Relaxed structures: Hf2MnB2

Films of Hf2MnB2 with (101) faces were cut to different thicknesses. Each has the bulk's composition, and bare surfaces. Indices refer to the conventional cell of the ordered crystal (P4/mbm). The in-plane lattice was held at the bulk's, and all atoms relaxed.

The (101) surface of Hf2MnB2 (P4/mbm), 4.4 Å film, relaxed in PBEsol:
15
Lattice="6.0172 0 0 0 6.8763 0 0 0 16.9854" pbc="T T F"
Hf 4.754 1.116 6.796
Hf 1.175 3.238 7.142
Hf 4.163 4.076 7.278
B 2.229 5.379 7.558
Mn 0.204 5.961 7.836
B 3.588 6.425 8.043
B 0.62 1.197 8.357
Mn 3.009 1.827 8.493
B 5.397 2.457 8.628
B 2.429 4.105 8.943
Mn 5.813 4.569 9.149
B 3.788 5.151 9.427
Hf 1.855 6.454 9.708
Hf 4.842 0.416 9.844
Hf 1.263 2.538 10.189

The (101) surface of Hf2MnB2 (P4/mbm), 4.4 Å film, relaxed in r2SCAN:
15
Lattice="6.0703 0 0 0 6.927 0 0 0 16.9854" pbc="T T F"
Hf 4.794 1.128 6.793
Hf 1.187 3.266 7.146
Hf 4.211 4.098 7.279
B 2.278 5.409 7.568
Mn 0.235 5.99 7.839
B 3.624 6.47 8.029
B 0.616 1.209 8.35
Mn 3.035 1.84 8.493
B 5.454 2.472 8.636
B 2.446 4.138 8.956
Mn 5.836 4.618 9.146
B 3.792 5.199 9.417
Hf 1.859 6.51 9.706
Hf 4.883 0.415 9.84
Hf 1.276 2.553 10.193

The (101) surface of Hf2MnB2 (P4/mbm), 5.8 Å film, spin-polarized, relaxed in PBEsol:
20
Lattice="6.0172 0 0 0 6.8763 0 0 0 18.4416" pbc="T T F"
Hf 4.721 1.695 6.676
B 2.288 5.603 6.885
Mn 0.236 6.252 7.023
B 3.533 6.685 7.35
Hf 1.2 3.547 7.559
Hf 4.117 4.375 7.955
B 0.634 1.287 8.162
Mn 3.069 1.874 8.498
B 5.387 2.438 8.811
Hf 1.893 6.233 9.105
Hf 4.902 0.054 9.336
B 2.379 3.848 9.631
Mn 0.06 4.413 9.944
B 3.642 5 10.279
Hf 1.108 1.912 10.487
Hf 4.209 2.739 10.882
B 0.524 6.477 11.091
Mn 3.244 0.035 11.419
B 5.296 0.683 11.557
Hf 1.712 4.591 11.766

The (101) surface of Hf2MnB2 (P4/mbm), 7.3 Å film, spin-polarized, relaxed in PBEsol:
25
Lattice="6.0172 0 0 0 6.8763 0 0 0 19.8979" pbc="T T F"
Hf 4.719 1.667 6.646
B 2.283 5.652 6.898
Mn 0.167 6.224 7.053
B 3.585 6.682 7.407
Hf 1.181 3.578 7.552
Hf 4.105 4.38 7.942
B 0.615 1.274 8.132
Mn 3.037 1.868 8.43
B 5.379 2.44 8.743
Hf 1.908 6.255 9.119
Hf 4.91 0.059 9.46
B 2.352 3.906 9.614
Mn 0 4.46 9.949
B 3.665 5.014 10.284
Hf 1.108 1.984 10.438
Hf 4.109 2.664 10.779
B 0.638 6.479 11.155
Mn 2.981 0.175 11.468
B 5.402 0.769 11.766
Hf 1.912 4.539 11.956
Hf 4.837 5.341 12.346
B 2.432 2.238 12.491
Mn 5.85 2.695 12.844
B 3.734 3.268 13
Hf 1.298 0.376 13.252

The (101) surface of Hf2MnB2 (P4/mbm), 7.3 Å film, spin-polarized, relaxed in r2SCAN:
25
Lattice="6.0703 0 0 0 6.927 0 0 0 19.8979" pbc="T T F"
Hf 4.684 1.71 6.663
B 2.386 5.603 6.861
Mn 0.21 6.279 6.887
B 3.594 6.707 7.368
Hf 1.22 3.581 7.551
Hf 4.155 4.397 7.953
B 0.605 1.302 8.144
Mn 3.062 1.864 8.47
B 5.439 2.457 8.751
Hf 1.92 6.29 9.095
Hf 4.954 0.057 9.436
B 2.39 3.93 9.619
Mn 0 4.492 9.949
B 3.68 5.055 10.279
Hf 1.116 2.001 10.462
Hf 4.15 2.695 10.803
B 0.631 6.528 11.147
Mn 3.008 0.194 11.428
B 5.465 0.756 11.754
Hf 1.915 4.588 11.945
Hf 4.85 5.404 12.347
B 2.476 2.278 12.53
Mn 5.861 2.706 13.011
B 3.684 3.382 13.037
Hf 1.386 0.348 13.235

The (101) surface of Hf2MnB2 (P4/mbm), 8.7 Å film, spin-polarized, relaxed in PBEsol:
30
Lattice="6.0172 0 0 0 6.8763 0 0 0 21.3541" pbc="T T F"
Hf 4.722 1.667 6.664
B 2.284 5.657 6.895
Mn 0.165 6.213 7.074
B 3.589 6.68 7.397
Hf 1.185 3.577 7.55
Hf 4.119 4.377 7.922
B 0.619 1.287 8.143
Mn 3.04 1.87 8.463
B 5.376 2.449 8.775
Hf 1.919 6.267 9.113
Hf 4.916 0.08 9.447
B 2.382 3.891 9.592
Mn 0.011 4.459 9.883
B 3.672 5.013 10.221
Hf 1.114 1.995 10.465
Hf 4.123 2.68 10.889
B 0.663 6.538 11.133
Mn 3.02 0.217 11.471
B 5.39 0.784 11.763
Hf 1.907 4.596 11.907
Hf 4.928 5.285 12.241
B 2.367 2.227 12.579
Mn 0.031 2.805 12.891
B 3.628 3.388 13.211
Hf 1.11 0.299 13.432
Hf 4.193 1.098 13.804
B 0.58 4.871 13.958
Mn 3.173 5.339 14.28
B 5.293 5.895 14.459
Hf 1.714 3.009 14.69

The (101) surface of Hf2MnB2 (P4/mbm), 8.7 Å film, spin-polarized, relaxed in r2SCAN (doubtful):
30
Lattice="6.0703 0 0 0 6.927 0 0 0 21.3541" pbc="T T F"
Hf 4.726 1.711 6.642
B 2.399 5.616 6.852
Mn 0.222 6.302 6.864
B 3.608 6.716 7.349
Hf 1.175 3.626 7.539
Hf 4.157 4.399 7.925
B 0.607 1.328 8.122
Mn 3.033 1.867 8.459
B 5.422 2.463 8.765
Hf 1.928 6.295 9.095
Hf 4.969 0.058 9.417
B 2.4 3.927 9.604
Mn 0.006 4.485 9.927
B 3.691 5.051 10.225
Hf 1.116 2.013 10.45
Hf 4.151 2.697 10.904
B 0.655 6.585 11.13
Mn 3.041 0.225 11.427
B 5.435 0.782 11.751
Hf 1.933 4.652 11.937
Hf 4.963 5.341 12.259
B 2.387 2.247 12.589
Mn 6.068 2.843 12.895
B 3.642 3.382 13.232
Hf 1.122 0.31 13.429
Hf 4.21 1.084 13.815
B 0.573 4.921 14.005
Mn 3.257 5.335 14.49
B 5.434 6.021 14.502
Hf 1.691 2.999 14.713
